Relaxed structures: Fm-3m Pt(111) on Aem2 Ta3S2(010)

12 cells of Pt(111) on 2 of Ta3S2(010), with [10-1] along [001]; the film is strained by +3.4% and +1.0% in the plane and −2.6% along its normal. The learned potential PET-MAD placed the film on the substrate, for up to three pairs of terminations. DFT then relaxed up to 6 Å on each side of the interface, with the rest of the substrate held and the rest of the film rigid, and the same atoms of each slab alone.

The interface (Pt72S32Ta48), relaxed in r2SCAN+rVV10:
152
Lattice="5.6194 0 0 0 14.9526 0 0 0 43.2" pbc="T T F"
S 3.409 1.159 7.291
S 0.596 6.31 7.29
S 3.409 8.636 7.291
S 0.596 13.786 7.29
Ta 1.389 0.734 8.603
S 0.696 3.051 8.577
S 3.504 4.421 8.575
Ta 4.198 6.739 8.604
Ta 1.389 8.211 8.603
S 0.696 10.528 8.577
S 3.504 11.898 8.575
Ta 4.198 14.215 8.604
Ta 4.195 2.107 9.51
Ta 1.388 5.37 9.51
Ta 4.195 9.583 9.51
Ta 1.388 12.846 9.51
Ta 1.304 2.588 10.933
Ta 4.111 4.886 10.933
Ta 1.304 10.064 10.933
Ta 4.111 12.363 10.933
Ta 2.759 0.037 10.983
Ta 5.569 7.438 10.981
Ta 2.759 7.513 10.983
Ta 5.569 14.914 10.981
Ta 4.247 2.099 12.379
Ta 1.437 5.378 12.379
Ta 4.247 9.575 12.379
Ta 1.437 12.854 12.379
S 0.707 3.11 13.25
S 3.517 4.367 13.25
S 0.707 10.586 13.25
S 3.517 11.843 13.25
Ta 1.398 0.782 13.392
Ta 4.208 6.694 13.392
Ta 1.398 8.258 13.392
Ta 4.208 14.171 13.392
S 3.506 1.29 14.553
S 0.696 6.187 14.553
S 3.506 8.766 14.553
S 0.696 13.663 14.553
S 0.696 1.29 15.947
S 3.506 6.187 15.947
S 0.696 8.766 15.947
S 3.506 13.663 15.947
Ta 4.208 0.782 17.108
Ta 1.398 6.694 17.108
Ta 4.208 8.258 17.108
Ta 1.398 14.171 17.108
S 3.517 3.11 17.25
S 0.707 4.367 17.25
S 3.517 10.586 17.25
S 0.707 11.843 17.25
Ta 1.437 2.099 18.122
Ta 4.247 5.378 18.122
Ta 1.437 9.575 18.122
Ta 4.247 12.854 18.122
Ta 1.323 4.899 19.542
Ta 4.128 10.06 19.55
Ta 5.615 0.04 19.582
Ta 4.129 2.564 19.557
Ta 2.804 7.436 19.551
Ta 5.614 7.516 19.552
Ta 1.308 12.39 19.564
Ta 2.805 14.906 19.589
Ta 1.459 2.124 20.967
Ta 4.262 5.343 20.961
Ta 1.44 9.601 20.966
Ta 4.251 12.849 21.006
S 3.535 3.078 21.886
S 0.72 4.389 21.875
S 3.509 10.562 21.889
S 0.701 11.867 21.875
Ta 1.425 6.707 22
Ta 4.217 8.241 21.985
Ta 4.247 0.746 22.084
Ta 1.425 14.197 22.098
S 0.719 1.428 23.142
S 3.501 6.146 23.088
S 0.656 8.787 23.09
S 3.466 13.451 23.242
Pt 3.105 0.294 24.669
Pt 0.273 14.794 24.797
Pt 1.535 2.637 24.917
Pt 4.384 2.678 24.889
Pt 0.209 5.042 24.948
Pt 1.574 7.468 24.932
Pt 4.359 7.528 24.912
Pt 1.694 12.393 24.856
Pt 4.547 12.362 24.945
Pt 2.981 5.006 24.991
Pt 0.328 10.007 24.973
Pt 3.131 9.991 24.954
Pt 0.208 1.603 27.113
Pt 3.035 1.603 27.081
Pt 0.255 11.624 27.144
Pt 1.664 14.112 27.079
Pt 4.46 14.123 27.097
Pt 1.652 4.106 27.173
Pt 4.455 4.122 27.196
Pt 0.21 6.628 27.197
Pt 3.006 6.657 27.21
Pt 1.677 9.128 27.206
Pt 4.471 9.109 27.18
Pt 3.049 11.639 27.183
Pt 1.642 0.777 29.321
Pt 4.452 0.785 29.335
Pt 3.043 3.24 29.341
Pt 0.24 13.265 29.349
Pt 3.048 13.284 29.334
Pt 0.24 3.254 29.362
Pt 1.635 5.747 29.374
Pt 4.441 5.758 29.365
Pt 0.241 8.27 29.356
Pt 3.055 8.278 29.384
Pt 1.645 10.79 29.371
Pt 4.465 10.784 29.353
Pt 1.645 2.437 31.533
Pt 4.454 2.437 31.533
Pt 0.24 4.929 31.533
Pt 3.05 4.929 31.533
Pt 1.645 7.421 31.533
Pt 4.454 7.421 31.533
Pt 0.24 9.913 31.533
Pt 3.05 9.913 31.533
Pt 1.645 12.405 31.533
Pt 4.454 12.405 31.533
Pt 0.24 14.897 31.533
Pt 3.05 14.897 31.533
Pt 0.241 1.596 33.72
Pt 3.051 1.596 33.72
Pt 1.646 4.088 33.72
Pt 4.456 4.088 33.72
Pt 0.241 6.58 33.72
Pt 3.051 6.58 33.72
Pt 1.646 9.072 33.72
Pt 4.456 9.072 33.72
Pt 0.241 11.564 33.72
Pt 3.051 11.564 33.72
Pt 1.646 14.056 33.72
Pt 4.456 14.056 33.72
Pt 1.648 0.758 35.945
Pt 4.458 0.758 35.945
Pt 0.243 3.25 35.945
Pt 3.053 3.25 35.945
Pt 1.648 5.742 35.945
Pt 4.458 5.742 35.945
Pt 0.243 8.234 35.945
Pt 3.053 8.234 35.945
Pt 1.648 10.726 35.945
Pt 4.458 10.726 35.945
Pt 0.243 13.219 35.945
Pt 3.053 13.219 35.945

The strained slab of Fm-3m Pt(111) alone (Pt72), relaxed in r2SCAN+rVV10:
72
Lattice="5.6194 0 0 0 14.9526 0 0 0 25.6" pbc="T T F"
Pt 0.244 0.042 7.312
Pt 3.054 0.043 7.312
Pt 1.649 2.535 7.312
Pt 4.459 2.533 7.312
Pt 0.245 5.026 7.313
Pt 3.054 5.027 7.313
Pt 1.649 7.519 7.313
Pt 4.459 7.519 7.313
Pt 0.245 10.011 7.313
Pt 3.054 10.011 7.313
Pt 1.649 12.504 7.313
Pt 4.459 12.503 7.313
Pt 0.241 1.673 9.542
Pt 3.051 1.673 9.542
Pt 1.646 4.165 9.542
Pt 4.456 4.165 9.541
Pt 0.241 6.657 9.542
Pt 3.051 6.657 9.542
Pt 1.646 9.149 9.542
Pt 4.456 9.149 9.542
Pt 0.241 11.642 9.541
Pt 3.051 11.642 9.542
Pt 1.646 14.134 9.542
Pt 4.455 14.134 9.541
Pt 1.644 0.808 11.72
Pt 4.454 0.808 11.72
Pt 0.239 3.3 11.72
Pt 3.049 3.301 11.72
Pt 1.644 5.793 11.72
Pt 4.454 5.793 11.72
Pt 0.239 8.284 11.72
Pt 3.049 8.285 11.72
Pt 1.644 10.777 11.72
Pt 4.454 10.777 11.72
Pt 0.239 13.269 11.72
Pt 3.049 13.269 11.72
Pt 1.644 2.453 13.894
Pt 4.453 2.453 13.894
Pt 0.239 4.945 13.894
Pt 3.048 4.945 13.894
Pt 1.644 7.437 13.894
Pt 4.453 7.437 13.894
Pt 0.239 9.929 13.894
Pt 3.048 9.929 13.894
Pt 1.644 12.421 13.894
Pt 4.453 12.421 13.894
Pt 0.239 14.913 13.894
Pt 3.048 14.913 13.894
Pt 0.24 1.612 16.081
Pt 3.05 1.612 16.081
Pt 1.645 4.104 16.081
Pt 4.455 4.104 16.081
Pt 0.24 6.596 16.081
Pt 3.05 6.596 16.081
Pt 1.645 9.088 16.081
Pt 4.455 9.088 16.081
Pt 0.24 11.58 16.081
Pt 3.05 11.58 16.081
Pt 1.645 14.072 16.081
Pt 4.455 14.072 16.081
Pt 1.647 0.774 18.306
Pt 4.457 0.774 18.306
Pt 0.242 3.267 18.306
Pt 3.052 3.267 18.306
Pt 1.647 5.759 18.306
Pt 4.457 5.759 18.306
Pt 0.242 8.251 18.306
Pt 3.052 8.251 18.306
Pt 1.647 10.743 18.306
Pt 4.457 10.743 18.306
Pt 0.242 13.235 18.306
Pt 3.052 13.235 18.306
